Relaxed surfaces of YPd3 (Pm-3m)

Miller indices refer to the conventional cell with roughly a = 4.1 Å. A slab's termination, or an adsorbate's site, needn't be the most stable one. Unless it was free, the lattice is the bulk crystal's, which may come from another functional.

A (111) slab with O added as an adsorbate (OPd12Y4), relaxed in RPBE with the first 8 atoms held:
17
Lattice="5.8968 0 0 2.9484 5.1068 0 0 0 22.5221" pbc="T T F"
Y 5.897 3.405 6.439
Pd 1.46 0.843 6.454
Pd 4.436 0.843 6.454
Pd 2.948 3.42 6.454
Y 2.948 1.702 8.786
Pd 5.897 1.715 8.808
Pd 4.434 4.249 8.808
Pd 7.36 4.249 8.808
Y 5.896 0.008 11.204
Pd 4.451 2.571 11.2
Pd 7.342 2.571 11.2
Pd 5.896 5.098 11.259
Pd 2.948 3.41 13.481
Pd 1.559 0.875 13.562
Pd 4.336 0.876 13.562
Y 5.896 3.425 13.804
O 5.896 1.572 14.796

A (111) slab with O added as an adsorbate (OPd12Y4), relaxed in RPBE with the first 8 atoms held:
17
Lattice="5.8968 0 0 2.9484 5.1068 0 0 0 22.5221" pbc="T T F"
Y 5.897 3.405 6.439
Pd 1.46 0.843 6.454
Pd 4.436 0.843 6.454
Pd 2.948 3.42 6.454
Y 2.948 1.702 8.786
Pd 5.897 1.715 8.808
Pd 4.434 4.249 8.808
Pd 7.36 4.249 8.808
Y 5.877 0.011 11.193
Pd 1.479 2.551 11.202
Pd 4.444 2.592 11.221
Pd 5.874 5.069 11.221
Pd 4.444 0.839 13.492
Pd 1.514 0.737 13.598
Pd 3.067 3.427 13.598
Y 5.953 3.372 13.748
O 1.639 2.458 14.789
